Relaxed structures from a DFT study of Re on Cu's site at the coherent twin boundary on (111) in Cu (Fm-3m)

They can include metastable forms and reference structures, such as a clean host or a free molecule. Learned potentials proposed many of the starting structures, and made any amorphous part.

A guest at one site (Cu191Re), relaxed in r2SCAN:
192
Lattice="7.5852 -4.3793 0 0 8.7586 0 0 0 33.0426" pbc="T T T"
Cu 7.584 -2.919 2.048
Cu 3.792 -0.731 2.048
Cu 6.316 -0.727 2.044
Cu 2.528 1.46 2.038
Cu 5.058 1.461 2.048
Cu 1.263 3.65 2.048
Cu 3.794 3.65 2.048
Cu 6.326 3.652 2.044
Cu 2.528 5.834 2.044
Cu 1.264 8.027 2.048
Cu 5.057 -2.92 2.053
Cu 0 5.839 2.053
Cu 6.326 -3.647 4.116
Cu 5.052 -1.457 4.116
Cu 7.576 -1.455 4.104
Cu 1.264 0.73 4.101
Cu 3.793 0.73 4.101
Cu 6.316 0.733 4.116
Cu 2.528 2.92 4.101
Cu 5.065 2.925 4.104
Cu 1.264 5.103 4.116
Cu 3.792 5.103 4.116
Cu 0.005 7.302 4.116
Cu 2.528 7.289 4.104
Cu 6.312 -2.182 6.178
Cu 0.006 0.004 6.184
Cu 2.528 -0.015 6.152
Cu 5.05 0.004 6.184
Cu 7.574 0.004 6.178
Cu 1.252 2.197 6.152
Cu 3.805 2.197 6.152
Cu 6.33 2.197 6.178
Cu 2.528 4.372 6.184
Cu 5.068 4.383 6.178
Cu 1.266 6.557 6.178
Cu 3.79 6.557 6.178
Cu 5.057 -2.92 8.255
Cu 7.559 -2.904 8.255
Cu 3.792 -0.761 8.255
Cu 6.305 -0.72 8.255
Re 2.528 1.46 8.255
Cu 5.083 1.476 8.255
Cu 1.237 3.665 8.255
Cu 3.82 3.665 8.255
Cu 6.337 3.659 8.255
Cu 0 5.839 8.255
Cu 2.528 5.82 8.255
Cu 1.265 7.998 8.255
Cu 6.312 -2.182 10.332
Cu 0.006 0.004 10.326
Cu 5.05 0.004 10.326
Cu 7.574 0.004 10.332
Cu 6.33 2.197 10.332
Cu 2.528 4.372 10.326
Cu 5.068 4.383 10.332
Cu 1.266 6.557 10.332
Cu 3.79 6.557 10.332
Cu 2.528 -0.015 10.358
Cu 1.252 2.197 10.358
Cu 3.805 2.197 10.358
Cu 6.326 -3.647 12.394
Cu 5.052 -1.457 12.394
Cu 7.576 -1.455 12.406
Cu 1.264 0.73 12.409
Cu 3.793 0.73 12.409
Cu 6.316 0.733 12.394
Cu 2.528 2.92 12.409
Cu 5.065 2.925 12.406
Cu 1.264 5.103 12.394
Cu 3.792 5.103 12.394
Cu 0.005 7.302 12.394
Cu 2.528 7.289 12.406
Cu 5.057 -2.92 14.457
Cu 7.584 -2.919 14.462
Cu 3.792 -0.731 14.462
Cu 6.316 -0.727 14.466
Cu 2.528 1.46 14.472
Cu 5.058 1.461 14.462
Cu 1.263 3.65 14.462
Cu 3.794 3.65 14.462
Cu 6.326 3.652 14.466
Cu 0 5.839 14.457
Cu 2.528 5.834 14.466
Cu 1.264 8.027 14.462
Cu 3.793 -2.189 16.524
Cu 6.321 -2.19 16.524
Cu 0.002 0.001 16.526
Cu 2.528 -0.002 16.526
Cu 5.054 0.001 16.526
Cu 1.263 2.191 16.526
Cu 3.794 2.191 16.526
Cu 6.321 2.189 16.524
Cu 0.001 4.379 16.524
Cu 2.528 4.377 16.526
Cu 5.056 4.379 16.524
Cu 1.264 6.569 16.524
Cu 5.058 -1.459 18.585
Cu 7.584 -1.459 18.589
Cu 1.265 0.731 18.588
Cu 3.791 0.731 18.588
Cu 6.321 0.728 18.585
Cu 2.528 2.918 18.588
Cu 5.058 2.92 18.589
Cu 7.584 2.92 18.585
Cu 1.266 5.11 18.585
Cu 3.791 5.11 18.585
Cu 6.321 5.108 18.585
Cu 2.528 7.298 18.589
Cu 5.057 -2.92 20.646
Cu 1.263 -0.73 20.648
Cu 3.793 -0.73 20.648
Cu 0 1.459 20.648
Cu 5.057 1.459 20.648
Cu 1.265 3.65 20.648
Cu 3.792 3.65 20.648
Cu 0 5.839 20.646
Cu 6.32 -0.729 20.652
Cu 2.528 1.46 20.652
Cu 6.322 3.65 20.652
Cu 2.528 5.838 20.652
Cu 3.794 -2.19 22.709
Cu 6.32 -2.191 22.709
Cu 0.001 0.001 22.711
Cu 2.528 -0.001 22.71
Cu 5.056 0.001 22.711
Cu 1.263 2.19 22.71
Cu 3.794 2.19 22.71
Cu 6.322 2.189 22.709
Cu 0 4.38 22.709
Cu 2.528 4.378 22.711
Cu 5.056 4.38 22.709
Cu 1.263 6.569 22.709
Cu 6.321 -3.65 24.776
Cu 5.057 -1.46 24.776
Cu 7.584 -1.459 24.776
Cu 1.265 0.73 24.776
Cu 3.792 0.73 24.776
Cu 6.321 0.729 24.776
Cu 2.528 2.919 24.776
Cu 5.058 2.92 24.776
Cu 1.265 5.109 24.776
Cu 3.792 5.109 24.776
Cu -0.001 7.299 24.776
Cu 2.528 7.297 24.776
Cu 3.794 -2.19 26.844
Cu 6.32 -2.191 26.844
Cu 0.001 0.001 26.842
Cu 2.528 -0.001 26.843
Cu 5.056 0.001 26.842
Cu 1.263 2.19 26.843
Cu 3.794 2.19 26.843
Cu 6.322 2.189 26.844
Cu 0 4.38 26.844
Cu 2.528 4.378 26.842
Cu 5.056 4.38 26.844
Cu 1.263 6.569 26.844
Cu 5.057 -2.92 28.907
Cu 1.263 -0.73 28.905
Cu 3.793 -0.73 28.905
Cu 6.32 -0.729 28.901
Cu 0 1.459 28.905
Cu 2.528 1.46 28.901
Cu 5.057 1.459 28.905
Cu 1.265 3.65 28.905
Cu 3.792 3.65 28.905
Cu 6.322 3.65 28.901
Cu 0 5.839 28.907
Cu 2.528 5.838 28.901
Cu 5.058 -1.459 30.967
Cu 7.584 -1.459 30.964
Cu 1.265 0.731 30.965
Cu 3.791 0.731 30.965
Cu 6.321 0.728 30.967
Cu 2.528 2.918 30.965
Cu 5.058 2.92 30.964
Cu 7.584 2.92 30.967
Cu 1.266 5.11 30.967
Cu 3.791 5.11 30.967
Cu 6.321 5.108 30.967
Cu 2.528 7.298 30.964
Cu 3.793 -2.189 33.029
Cu 6.321 -2.19 33.029
Cu 0.002 0.001 33.027
Cu 2.528 -0.002 33.027
Cu 5.054 0.001 33.027
Cu 1.263 2.191 33.027
Cu 3.794 2.191 33.027
Cu 6.321 2.189 33.029
Cu 0.001 4.379 33.029
Cu 2.528 4.377 33.027
Cu 5.056 4.379 33.029
Cu 1.264 6.569 33.029

A guest at one site (Cu191Re), relaxed in r2SCAN:
192
Lattice="7.5852 -4.3793 0 0 8.7586 0 0 0 33.0426" pbc="T T T"
Cu 5.048 -2.915 2.042
Cu 1.264 -0.73 2.041
Cu 0 1.46 2.041
Cu 2.537 1.465 2.042
Cu 6.321 3.649 2.041
Cu 0 5.829 2.042
Cu 3.789 -0.727 2.051
Cu 6.321 -0.734 2.051
Cu 5.061 1.461 2.051
Cu 1.265 3.645 2.051
Cu 3.796 3.652 2.051
Cu 2.525 5.841 2.051
Cu 6.307 -3.641 4.094
Cu 2.528 -1.459 4.116
Cu 5.049 -1.455 4.115
Cu 1.278 0.738 4.094
Cu 3.8 0.734 4.115
Cu 6.321 0.721 4.115
Cu 0 2.919 4.116
Cu 2.536 2.924 4.115
Cu 5.058 2.92 4.116
Cu 1.264 5.1 4.115
Cu 3.785 5.114 4.115
Cu 0 7.282 4.094
Cu 3.791 -2.189 6.186
Cu 6.307 -2.167 6.187
Re 0 0 6.185
Cu 2.555 0.001 6.187
Cu 5.057 0 6.185
Cu 1.278 2.212 6.187
Cu 3.794 2.19 6.186
Cu 6.308 2.166 6.187
Cu 0 4.378 6.186
Cu 2.528 4.379 6.185
Cu 5.03 4.38 6.187
Cu 1.277 6.545 6.187
Cu 5.056 -2.919 8.265
Cu 1.277 -0.737 8.281
Cu 3.799 -0.733 8.262
Cu 6.321 -0.723 8.262
Cu 0 1.474 8.281
Cu 2.53 1.46 8.265
Cu 5.051 1.456 8.262
Cu 3.786 3.646 8.262
Cu 6.309 3.642 8.281
Cu 1.265 3.657 8.262
Cu 0 5.838 8.265
Cu 2.534 5.835 8.262
Cu 3.791 -2.189 10.329
Cu 6.318 -2.185 10.343
Cu 0 0 10.339
Cu 2.534 0 10.343
Cu 5.057 0 10.329
Cu 1.267 2.194 10.343
Cu 3.794 2.191 10.329
Cu 6.318 2.185 10.343
Cu 0 4.377 10.329
Cu 2.528 4.379 10.329
Cu 5.051 4.379 10.343
Cu 1.267 6.564 10.343
Cu 6.32 -3.649 12.399
Cu 2.527 -1.459 12.401
Cu 5.052 -1.458 12.397
Cu 1.265 0.73 12.399
Cu 3.797 0.733 12.397
Cu 6.321 0.725 12.397
Cu 0 2.918 12.401
Cu 2.533 2.922 12.397
Cu 5.058 2.92 12.401
Cu 1.264 5.104 12.397
Cu 3.789 5.112 12.397
Cu 0 7.298 12.399
Cu 5.057 -2.92 14.458
Cu 1.264 -0.73 14.461
Cu 3.791 -0.728 14.461
Cu 6.32 -0.732 14.461
Cu 0 1.46 14.461
Cu 2.528 1.46 14.458
Cu 5.06 1.46 14.461
Cu 1.266 3.647 14.461
Cu 6.321 3.649 14.461
Cu 3.794 3.652 14.461
Cu 0 5.839 14.458
Cu 2.526 5.839 14.461
Cu 3.792 -2.189 16.521
Cu 6.321 -2.191 16.524
Cu 0 0 16.521
Cu 2.527 0 16.524
Cu 5.057 0 16.521
Cu 1.264 2.189 16.524
Cu 3.793 2.19 16.521
Cu 6.322 2.19 16.524
Cu 0 4.379 16.521
Cu 2.528 4.379 16.521
Cu 5.058 4.38 16.524
Cu 1.264 6.57 16.524
Cu 6.322 -3.65 18.585
Cu 2.528 -1.46 18.585
Cu 5.057 -1.459 18.584
Cu 1.263 0.729 18.585
Cu 3.793 0.729 18.584
Cu 6.32 0.73 18.584
Cu 0 2.919 18.585
Cu 2.528 2.92 18.584
Cu 5.057 2.92 18.585
Cu 1.265 5.109 18.584
Cu 3.792 5.109 18.584
Cu 0 7.3 18.585
Cu 5.058 -2.92 20.644
Cu 1.265 -0.73 20.648
Cu 3.793 -0.73 20.647
Cu 6.32 -0.73 20.647
Cu 0 1.46 20.648
Cu 2.527 1.459 20.644
Cu 5.057 1.459 20.647
Cu 1.265 3.65 20.647
Cu 3.792 3.65 20.647
Cu 6.32 3.649 20.648
Cu 0 5.84 20.644
Cu 2.528 5.838 20.647
Cu 3.793 -2.19 22.707
Cu 6.32 -2.189 22.707
Cu 0 0 22.708
Cu 2.529 0 22.707
Cu 5.057 0 22.708
Cu 1.265 2.19 22.707
Cu 3.792 2.189 22.707
Cu 6.321 2.189 22.707
Cu 0 4.38 22.707
Cu 2.528 4.379 22.708
Cu 5.056 4.38 22.707
Cu 1.264 6.568 22.707
Cu 6.32 -3.649 24.774
Cu 2.527 -1.459 24.774
Cu 5.057 -1.459 24.774
Cu 1.265 0.73 24.774
Cu 3.793 0.729 24.774
Cu 6.32 0.73 24.774
Cu 0 2.918 24.774
Cu 2.528 2.921 24.774
Cu 5.058 2.92 24.774
Cu 1.265 5.109 24.774
Cu 3.792 5.108 24.774
Cu 0 7.298 24.774
Cu 3.792 -2.189 26.838
Cu 6.321 -2.189 26.842
Cu 0 0 26.838
Cu 2.529 -0.001 26.842
Cu 5.057 0 26.844
Cu 1.264 2.19 26.842
Cu 3.793 2.19 26.838
Cu 6.32 2.19 26.842
Cu 0 4.379 26.838
Cu 2.528 4.379 26.844
Cu 5.056 4.379 26.842
Cu 1.265 6.569 26.842
Cu 5.056 -2.919 28.9
Cu 1.263 -0.729 28.901
Cu 3.793 -0.732 28.903
Cu 6.322 -0.729 28.903
Cu 0 1.458 28.901
Cu 2.529 1.46 28.9
Cu 5.055 1.46 28.903
Cu 3.792 3.648 28.903
Cu 1.263 3.65 28.903
Cu 6.322 3.65 28.901
Cu 0 5.838 28.9
Cu 2.53 5.84 28.903
Cu 6.32 -3.649 30.963
Cu 2.526 -1.458 30.963
Cu 5.058 -1.46 30.965
Cu 1.265 0.731 30.963
Cu 3.792 0.729 30.965
Cu 6.321 0.731 30.965
Cu 0 2.917 30.963
Cu 2.527 2.919 30.965
Cu 5.059 2.921 30.963
Cu 1.265 5.11 30.965
Cu 3.793 5.108 30.965
Cu 0 7.297 30.963
Cu 3.788 -2.187 33.022
Cu 6.32 -2.19 33.028
Cu 0 0 33.02
Cu 2.529 0.001 33.028
Cu 5.057 0 33.03
Cu 1.265 2.189 33.028
Cu 3.797 2.192 33.022
Cu 6.322 2.189 33.028
Cu 0 4.374 33.022
Cu 2.528 4.379 33.03
Cu 5.056 4.38 33.028
Cu 1.264 6.568 33.028

A guest at one site (Cu191Re), relaxed in r2SCAN:
192
Lattice="7.5852 -4.3793 0 0 8.7586 0 0 0 33.0426" pbc="T T T"
Cu 7.571 -2.911 2.031
Cu 2.543 1.468 2.031
Cu 1.264 8.012 2.031
Cu 5.049 -2.915 2.051
Cu 3.792 -0.73 2.052
Cu 6.313 -0.725 2.051
Cu 5.065 1.464 2.051
Cu 1.264 3.649 2.052
Cu 6.322 3.65 2.052
Cu 3.801 3.654 2.051
Cu 0 5.83 2.051
Cu 2.529 5.83 2.051
Cu 5.056 -1.459 4.123
Cu 7.571 -1.436 4.123
Re 1.264 0.73 4.123
Cu 3.82 0.73 4.123
Cu 6.321 0.73 4.123
Cu 2.543 2.943 4.123
Cu 5.058 2.92 4.123
Cu 7.572 2.896 4.123
Cu 1.264 5.108 4.123
Cu 3.793 5.109 4.123
Cu 6.294 5.11 4.123
Cu 2.542 7.275 4.123
Cu 3.8 -2.194 6.195
Cu 6.321 -2.19 6.193
Cu 2.542 -0.008 6.213
Cu 5.065 -0.004 6.195
Cu 1.264 2.206 6.213
Cu 3.793 2.19 6.193
Cu 6.313 2.185 6.195
Cu 0 4.388 6.195
Cu 2.528 4.388 6.195
Cu 5.049 4.375 6.195
Cu 7.571 4.371 6.213
Cu 1.264 6.569 6.193
Cu 5.06 -2.921 8.264
Cu 1.264 -0.729 8.271
Cu 3.801 -0.735 8.272
Cu 6.324 -0.731 8.264
Cu 0.001 1.459 8.271
Cu 2.528 1.459 8.271
Cu 5.054 1.458 8.264
Cu 3.79 3.648 8.264
Cu 6.313 3.645 8.272
Cu 1.264 3.659 8.272
Cu 0 5.842 8.264
Cu 2.529 5.842 8.264
Cu 6.319 -2.189 10.333
Cu -0.001 0 10.334
Cu 2.529 0 10.334
Cu 5.061 0 10.336
Cu 7.583 0.003 10.336
Cu 1.264 2.19 10.334
Cu 3.794 2.191 10.333
Cu 6.319 2.186 10.336
Cu 2.53 4.383 10.336
Cu 5.053 4.379 10.336
Cu 1.264 6.567 10.333
Cu 3.795 6.566 10.336
Cu 6.321 -3.649 12.395
Cu 2.528 -1.46 12.395
Cu 5.057 -1.46 12.394
Cu 1.264 0.73 12.395
Cu 3.793 0.73 12.395
Cu 6.321 0.73 12.402
Cu -0.001 2.92 12.395
Cu 2.529 2.92 12.395
Cu 5.057 2.92 12.394
Cu 1.264 5.109 12.394
Cu 3.793 5.109 12.402
Cu 0 7.298 12.395
Cu 5.058 -2.918 14.458
Cu 1.264 -0.729 14.457
Cu 3.793 -0.73 14.458
Cu 6.32 -0.731 14.458
Cu 0.001 1.459 14.457
Cu 2.528 1.459 14.457
Cu 5.056 1.461 14.458
Cu 1.264 3.649 14.458
Cu 3.793 3.648 14.458
Cu 6.321 3.649 14.458
Cu 0.002 5.839 14.458
Cu 2.527 5.839 14.458
Cu 3.792 -2.19 16.52
Cu 6.322 -2.19 16.521
Cu 0 0 16.519
Cu 2.529 0 16.519
Cu 5.057 0.001 16.52
Cu 1.264 2.19 16.519
Cu 3.792 2.189 16.521
Cu 6.321 2.189 16.52
Cu -0.001 4.379 16.52
Cu 2.529 4.379 16.52
Cu 5.056 4.38 16.52
Cu 1.264 6.57 16.521
Cu 6.321 -3.65 18.582
Cu 2.528 -1.459 18.582
Cu 5.057 -1.46 18.58
Cu 1.264 0.73 18.582
Cu 3.792 0.73 18.582
Cu 6.321 0.73 18.584
Cu 0 2.919 18.582
Cu 2.528 2.919 18.582
Cu 5.057 2.919 18.58
Cu 1.264 5.109 18.58
Cu 3.793 5.109 18.584
Cu 0 7.299 18.582
Cu 5.057 -2.919 20.644
Cu 1.264 -0.73 20.644
Cu 3.794 -0.73 20.643
Cu 6.32 -0.73 20.644
Cu 0 1.46 20.644
Cu 2.529 1.46 20.644
Cu 5.057 1.46 20.644
Cu 3.793 3.649 20.644
Cu 6.32 3.649 20.643
Cu 1.264 3.651 20.643
Cu 0.001 5.839 20.644
Cu 2.528 5.839 20.644
Cu 6.322 -2.19 22.706
Cu 2.529 -0.001 22.704
Cu 5.057 0.001 22.705
Cu 7.584 0 22.705
Cu 1.264 2.191 22.704
Cu 3.791 2.189 22.706
Cu 6.322 2.189 22.705
Cu 2.53 4.379 22.705
Cu 5.057 4.38 22.705
Cu 7.584 4.379 22.704
Cu 1.264 6.57 22.706
Cu 3.792 6.568 22.705
Cu 6.321 -3.65 24.773
Cu 2.529 -1.46 24.773
Cu 5.056 -1.459 24.769
Cu 1.264 0.73 24.768
Cu 3.793 0.729 24.773
Cu 6.321 0.73 24.775
Cu 0 2.92 24.773
Cu 2.528 2.92 24.773
Cu 5.058 2.92 24.769
Cu 1.264 5.108 24.769
Cu 3.793 5.109 24.775
Cu -0.001 7.299 24.773
Cu 3.794 -2.189 26.84
Cu 6.32 -2.189 26.837
Cu 0.002 0.001 26.838
Cu 2.527 0.001 26.838
Cu 5.057 -0.002 26.84
Cu 1.264 2.188 26.838
Cu 3.793 2.19 26.837
Cu 6.32 2.19 26.84
Cu 0.001 4.38 26.84
Cu 2.527 4.38 26.84
Cu 5.057 4.378 26.84
Cu 1.264 6.568 26.837
Cu 5.057 -2.92 28.901
Cu 7.584 -2.919 28.899
Cu 3.79 -0.728 28.899
Cu 6.322 -0.73 28.901
Cu 2.53 1.46 28.899
Cu 5.056 1.459 28.901
Cu 1.264 3.647 28.899
Cu 3.791 3.649 28.901
Cu 6.323 3.651 28.899
Cu 0 5.84 28.901
Cu 2.529 5.84 28.901
Cu 1.264 8.027 28.899
Cu 6.321 -3.648 30.964
Cu 5.052 -1.457 30.958
Cu 7.584 -1.46 30.964
Cu 1.264 0.73 30.956
Cu 3.793 0.731 30.964
Cu 6.321 0.73 30.966
Cu 2.529 2.919 30.964
Cu 5.061 2.922 30.958
Cu 1.264 5.104 30.958
Cu 3.793 5.109 30.966
Cu 0.001 7.298 30.964
Cu 2.528 7.298 30.964
Cu 3.789 -2.188 33.029
Cu 6.312 -2.185 33.02
Cu 0 0 33.02
Cu 2.528 0 33.02
Cu 5.053 0.003 33.029
Cu 1.264 2.189 33.02
Cu 3.801 2.195 33.02
Cu 6.325 2.191 33.029
Cu 0 4.375 33.029
Cu 2.529 4.375 33.029
Cu 5.06 4.382 33.029
Cu 1.264 6.559 33.02

A guest at one site (Cu191Re), relaxed in r2SCAN:
192
Lattice="7.5852 -4.3793 0 0 8.7586 0 0 0 33.0426" pbc="T T T"
Cu 5.057 -2.92 2.059
Cu 7.558 -2.919 2.059
Cu 3.806 -0.754 2.059
Cu 6.321 -0.73 2.059
Re 2.528 1.46 2.058
Cu 5.084 1.46 2.059
Cu 6.321 3.649 2.059
Cu 1.25 3.673 2.059
Cu 3.806 3.673 2.059
Cu 0 5.839 2.059
Cu 2.528 5.839 2.059
Cu 1.251 8.005 2.059
Cu 2.528 -1.459 4.13
Cu 5.065 -1.465 4.131
Cu 6.329 0.725 4.131
Cu 0 2.919 4.13
Cu 5.057 2.919 4.13
Cu 7.577 2.915 4.131
Cu 1.264 5.118 4.131
Cu 3.793 5.118 4.131
Cu 6.313 5.105 4.131
Cu 1.25 0.722 4.15
Cu 3.807 0.722 4.15
Cu 2.528 2.936 4.15
Cu 3.793 -2.186 6.195
Cu 6.324 -2.192 6.195
Cu 2.528 0 6.202
Cu 5.065 -0.005 6.203
Cu 1.264 2.19 6.202
Cu 3.793 2.19 6.202
Cu 6.318 2.187 6.195
Cu 0.004 4.378 6.195
Cu 2.528 4.389 6.203
Cu 5.053 4.378 6.195
Cu 7.577 4.374 6.203
Cu 1.264 6.573 6.195
Cu 5.057 -2.92 8.264
Cu 1.263 -0.73 8.263
Cu 3.794 -0.73 8.263
Cu 6.325 -0.732 8.271
Cu 0 1.459 8.263
Cu 2.528 1.46 8.271
Cu 5.057 1.459 8.263
Cu 6.316 3.647 8.271
Cu 1.265 3.65 8.263
Cu 3.792 3.65 8.263
Cu 0 5.839 8.264
Cu 2.528 5.844 8.271
Cu 3.794 -2.187 10.335
Cu 6.322 -2.192 10.335
Cu 0 0 10.33
Cu 2.528 -0.001 10.331
Cu 5.057 0 10.33
Cu 1.263 2.19 10.331
Cu 3.794 2.19 10.331
Cu 6.32 2.187 10.335
Cu 0.003 4.379 10.335
Cu 2.528 4.379 10.33
Cu 5.054 4.379 10.335
Cu 1.263 6.571 10.335
Cu 2.528 -1.459 12.396
Cu 5.059 -1.459 12.394
Cu 1.264 0.73 12.392
Cu 3.793 0.73 12.392
Cu 6.321 0.728 12.394
Cu 0 2.919 12.396
Cu 2.528 2.92 12.392
Cu 5.056 2.919 12.396
Cu 7.583 2.921 12.394
Cu 1.266 5.11 12.394
Cu 3.791 5.11 12.394
Cu 6.321 5.107 12.394
Cu 5.057 -2.92 14.453
Cu 1.264 -0.729 14.455
Cu 3.793 -0.729 14.455
Cu 6.321 -0.73 14.46
Cu 0 1.459 14.455
Cu 2.528 1.46 14.456
Cu 5.057 1.459 14.455
Cu 1.265 3.649 14.455
Cu 3.792 3.649 14.455
Cu 6.321 3.649 14.46
Cu 0 5.839 14.453
Cu 2.528 5.84 14.46
Cu 3.794 -2.189 16.518
Cu 6.321 -2.191 16.518
Cu 0.001 0 16.518
Cu 2.528 -0.001 16.518
Cu 5.056 0 16.518
Cu 1.264 2.19 16.518
Cu 3.793 2.19 16.518
Cu 6.321 2.188 16.518
Cu 0.001 4.38 16.518
Cu 2.528 4.378 16.518
Cu 5.056 4.38 16.518
Cu 1.263 6.569 16.518
Cu 2.528 -1.461 18.58
Cu 5.058 -1.46 18.58
Cu 1.264 0.73 18.579
Cu 3.793 0.73 18.579
Cu 6.321 0.729 18.58
Cu -0.001 2.92 18.58
Cu 2.528 2.92 18.579
Cu 5.057 2.92 18.58
Cu 7.584 2.92 18.58
Cu 1.265 5.11 18.58
Cu 3.792 5.11 18.58
Cu 6.321 5.108 18.58
Cu 5.057 -2.92 20.64
Cu 1.264 -0.73 20.641
Cu 3.793 -0.73 20.641
Cu 6.321 -0.73 20.644
Cu 0 1.46 20.641
Cu 2.528 1.46 20.64
Cu 5.057 1.46 20.641
Cu 1.265 3.649 20.641
Cu 3.792 3.649 20.641
Cu 6.321 3.65 20.644
Cu 0 5.839 20.64
Cu 2.528 5.839 20.644
Cu 3.794 -2.189 22.703
Cu 6.32 -2.191 22.703
Cu 0 0 22.704
Cu 2.528 0 22.702
Cu 5.056 0 22.704
Cu 1.265 2.189 22.702
Cu 3.792 2.189 22.702
Cu 6.322 2.188 22.703
Cu 0.001 4.38 22.703
Cu 2.528 4.379 22.704
Cu 5.056 4.38 22.703
Cu 1.263 6.569 22.703
Cu 2.528 -1.46 24.768
Cu 5.058 -1.459 24.771
Cu 1.266 0.731 24.768
Cu 3.791 0.731 24.768
Cu 6.321 0.728 24.771
Cu -0.001 2.92 24.768
Cu 2.528 2.918 24.768
Cu 5.057 2.92 24.768
Cu 7.584 2.92 24.771
Cu 1.266 5.11 24.771
Cu 3.791 5.11 24.771
Cu 6.321 5.107 24.771
Cu 3.793 -2.189 26.838
Cu 6.322 -2.191 26.838
Cu 0.002 0.001 26.836
Cu 2.528 -0.001 26.836
Cu 5.054 0.001 26.836
Cu 1.263 2.19 26.836
Cu 3.794 2.19 26.836
Cu 6.32 2.189 26.838
Cu 0.001 4.379 26.838
Cu 2.528 4.377 26.836
Cu 5.056 4.379 26.838
Cu 1.264 6.57 26.838
Cu 5.057 -2.92 28.901
Cu 1.265 -0.731 28.9
Cu 3.792 -0.731 28.9
Cu 6.317 -0.727 28.894
Cu 0 1.461 28.9
Cu 2.528 1.46 28.892
Cu 5.057 1.461 28.9
Cu 1.263 3.649 28.9
Cu 3.793 3.649 28.9
Cu 6.325 3.652 28.894
Cu 0 5.839 28.901
Cu 2.528 5.834 28.894
Cu 6.324 -3.647 30.965
Cu 5.053 -1.458 30.965
Cu 7.577 -1.455 30.956
Cu 1.264 0.73 30.956
Cu 3.792 0.73 30.956
Cu 6.318 0.732 30.965
Cu 2.528 2.919 30.956
Cu 5.065 2.924 30.956
Cu 1.264 5.105 30.965
Cu 3.793 5.105 30.965
Cu 0.004 7.3 30.965
Cu 2.528 7.289 30.956
Cu 6.313 -2.185 33.029
Cu 0.001 0 33.03
Cu 2.528 -0.016 33.009
Cu 5.056 0 33.03
Cu 7.577 0.005 33.029
Cu 1.25 2.198 33.009
Cu 3.807 2.198 33.009
Cu 6.329 2.194 33.029
Cu 2.528 4.379 33.03
Cu 5.065 4.384 33.029
Cu 1.264 6.559 33.029
Cu 3.793 6.559 33.029
